Relaxed crystal structures

Y5AgSe8 (C2/m), relaxed in r2SCAN:
{"group": "I2/m", "cell": {"a": 8.243, "b": 8.222, "c": 11.337, "beta": 90.73}, "sites": [["Ag", "2a", 0, 0, 0], ["Y", "2b", 0, 0.5, 0], ["Y", "2d", 0.5, 0, 0], ["Y", "2c", 0.5, 0.5, 0], ["Y", "4e", 0.25, 0.25, 0.25], ["Se", "4i", 0.0131, 0, 0.2501], ["Se", "4i", 0.4937, 0, 0.2503], ["Se", "8j", 0.2539, 0.2539, -0.0034]]}

YAgSe2 (P-421m), relaxed in r2SCAN:
{"group": "P-42_1m", "cell": {"a": 6.781, "c": 4.281}, "sites": [["Ag", "2a", 0, 0, 0], ["Y", "2c", 0, 0.5, 0.2171], ["Se", "4e", 0.2984, 0.7984, 0.2754]]}

Li3Y4AgSe8 (R-3m), relaxed in r2SCAN:
{"group": "R-3m", "cell": {"a": 8.171, "c": 19.539}, "sites": [["Ag", "3a", 0, 0, 0], ["Li", "9e", 0.5, 0, 0], ["Y", "3b", 0, 0, 0.5], ["Y", "9d", 0.5, 0, 0.5], ["Se", "6c", 0, 0, 0.2498], ["Se", "18h", 0.4985, 0.5015, 0.2497]]}

Li3Y4AgSe2S6 (R-3m), relaxed in r2SCAN:
{"group": "R-3m", "cell": {"a": 7.938, "c": 18.853}, "sites": [["Ag", "3a", 0, 0, 0], ["Li", "9e", 0.5, 0, 0], ["Y", "3b", 0, 0, 0.5], ["Y", "9d", 0.5, 0, 0.5], ["Se", "6c", 0, 0, 0.2559], ["S", "18h", 0.4994, 0.5006, 0.2466]]}

Li3Y4AgSe2S6 (C2/m), relaxed in r2SCAN:
{"group": "C2/m", "cell": {"a": 13.416, "b": 7.943, "c": 7.785, "beta": 123.81}, "sites": [["Li", "2a", 0, 0, 0], ["Li", "4f", 0.25, 0.25, 0.5], ["Ag", "2b", 0, 0.5, 0], ["Y", "2c", 0, 0, 0.5], ["Y", "2d", 0, 0.5, 0.5], ["Y", "4e", 0.25, 0.25, 0], ["Se", "4i", 0.253, 0, 0.7395], ["S", "4i", 0.2527, 0, 0.2453], ["S", "8j", 0.0037, 0.2461, 0.7463]]}

Na3Y4AgSe2S6 (R-3m), relaxed in r2SCAN:
{"group": "R-3m", "cell": {"a": 8.028, "c": 19.842}, "sites": [["Ag", "3a", 0, 0, 0], ["Na", "9e", 0.5, 0, 0], ["Y", "3b", 0, 0, 0.5], ["Y", "9d", 0.5, 0, 0.5], ["Se", "6c", 0, 0, 0.2486], ["S", "18h", 0.501, 0.499, 0.2422]]}

Na2Y4SnSe2S6 (C2/m), relaxed in r2SCAN:
{"group": "C2/m", "cell": {"a": 14.188, "b": 8.018, "c": 8.181, "beta": 126.56}, "sites": [["Sn", "2a", 0, 0, 0], ["Na", "4f", 0.25, 0.25, 0.5], ["Y", "2c", 0, 0, 0.5], ["Y", "2d", 0, 0.5, 0.5], ["Y", "4e", 0.25, 0.25, 0], ["Se", "4i", 0.2502, 0, 0.757], ["S", "4i", 0.2566, 0, 0.2402], ["S", "8j", 0.0087, 0.2469, 0.7404]]}

Na3Y4CuSe2S6 (Cm), relaxed in r2SCAN:
{"group": "Cm", "cell": {"a": 13.877, "b": 7.996, "c": 8.163, "beta": 125.35}, "sites": [["Cu", "2a", 0.08, 0, 0.235], ["Na", "2a", 0.5044, 0, 0.0146], ["Na", "4b", 0.2641, 0.26, 0.5401], ["Y", "2a", 1.0036, 0, 0.5256], ["Y", "2a", 0.5063, 0, 0.5185], ["Y", "4b", 0.2511, 0.2534, 0.0151], ["Se", "2a", 0.2549, 0, 0.7769], ["Se", "2a", 0.7542, 0, 0.2674], ["S", "2a", 0.2534, 0, 0.2552], ["S", "2a", 0.745, 0, 0.7794], ["S", "4b", 0.0117, 0.2548, 0.7529], ["S", "4b", 1, 0.2408, 0.2747]]}

Na3TlY4Se2S6 (R-3m), relaxed in r2SCAN:
{"group": "R-3m", "cell": {"a": 8.071, "c": 20.949}, "sites": [["Tl", "3a", 0, 0, 0], ["Na", "9e", 0.5, 0, 0], ["Y", "3b", 0, 0, 0.5], ["Y", "9d", 0.5, 0, 0.5], ["Se", "6c", 0, 0, 0.2468], ["S", "18h", 0.4987, 0.5013, 0.2369]]}

Na3Y4AgSe6S2 (R-3m), relaxed in r2SCAN:
{"group": "R-3m", "cell": {"a": 8.181, "c": 20.336}, "sites": [["Ag", "3a", 0, 0, 0], ["Na", "9e", 0.5, 0, 0], ["Y", "3b", 0, 0, 0.5], ["Y", "9d", 0.5, 0, 0.5], ["S", "6c", 0, 0, 0.2378], ["Se", "18h", 0.5, 0.5, 0.2464]]}

Na3Y4AgSe4S4 (C2/m), relaxed in r2SCAN:
{"group": "C2/m", "cell": {"a": 14.275, "b": 8.095, "c": 8.134, "beta": 125.65}, "sites": [["Ag", "2a", 0, 0, 0], ["Na", "2b", 0, 0.5, 0], ["Na", "4f", 0.25, 0.25, 0.5], ["Y", "2c", 0, 0, 0.5], ["Y", "2d", 0, 0.5, 0.5], ["Y", "4e", 0.25, 0.25, 0], ["S", "4i", 0.2377, 0, 0.7567], ["S", "4i", 0.2634, 0, 0.2449], ["Se", "8j", 0.0028, 0.2482, 0.7505]]}

Na3Y4AgSe4S4 (Cm), relaxed in r2SCAN:
{"group": "Cm", "cell": {"a": 14.342, "b": 8.087, "c": 8.114, "beta": 125.54}, "sites": [["Ag", "2a", 0.034, 0, 0.032], ["Na", "2a", 0.4927, 0, -0.0139], ["Na", "4b", 0.2448, 0.2533, 0.4919], ["Y", "2a", -0.0067, 0, 0.4868], ["Y", "2a", 0.496, 0, 0.4896], ["Y", "4b", 0.2431, 0.2512, -0.0137], ["S", "2a", 0.2301, 0, 0.743], ["S", "2a", 0.7562, 0, 0.2321], ["S", "2a", 0.2602, 0, 0.2372], ["S", "2a", 0.7282, 0, 0.7411], ["Se", "4b", -0.0029, 0.2478, 0.739], ["Se", "4b", 0.9895, 0.2474, 0.2342]]}

Na3Y4AgSe6S2 (P3m1), relaxed in r2SCAN:
{"group": "P3m1", "cell": {"a": 4.104, "c": 27.495}, "sites": [["Se", "1a", 0, 0, 0], ["Y", "1c", "2/3", "1/3", 0.0562], ["Se", "1b", "1/3", "2/3", 0.1156], ["Na", "1a", 0, 0, 0.1816], ["Se", "1c", "2/3", "1/3", 0.2515], ["Y", "1b", "1/3", "2/3", 0.3097], ["S", "1a", 0, 0, 0.3634], ["Na", "1c", "2/3", "1/3", 0.426], ["S", "1b", "1/3", "2/3", 0.4928], ["Y", "1a", 0, 0, 0.5448], ["Se", "1c", "2/3", "1/3", 0.6044], ["Na", "1b", "1/3", "2/3", 0.6703], ["Se", "1a", 0, 0, 0.7402], ["Y", "1c", "2/3", "1/3", 0.7983], ["Se", "1b", "1/3", "2/3", 0.8572], ["Ag", "1a", 0, 0, 0.9081]]}

Na3Y4AgSe6S2 (P2/m), relaxed in r2SCAN:
{"group": "P2/m", "cell": {"a": 7.1, "b": 4.104, "c": 27.45, "beta": 89.71}, "sites": [["Ag", "2m", 0.8145, 0, 0.9758], ["Se", "2m", 0.8364, 0, 0.0709], ["Se", "2n", 0.3502, 0.5, 0.0698], ["Y", "2m", 0.5058, 0, 0.1296], ["Y", "2n", 0.0098, 0.5, 0.1271], ["Se", "2m", 0.1711, 0, 0.187], ["Se", "2n", 0.6747, 0.5, 0.1874], ["Na", "2m", 0.8384, 0, 0.2553], ["Na", "2n", 0.3381, 0.5, 0.2552], ["Se", "2m", 0.5035, 0, 0.3232], ["Se", "2n", 0.0037, 0.5, 0.3233], ["Y", "2m", 0.1691, 0, 0.3823], ["Y", "2n", 0.669, 0.5, 0.3822], ["S", "2m", 0.8346, 0, 0.4352], ["S", "2n", 0.3347, 0.5, 0.4352], ["Na", "1g", 0.5, 0, 0.5], ["Na", "1f", 0, 0.5, 0.5]]}
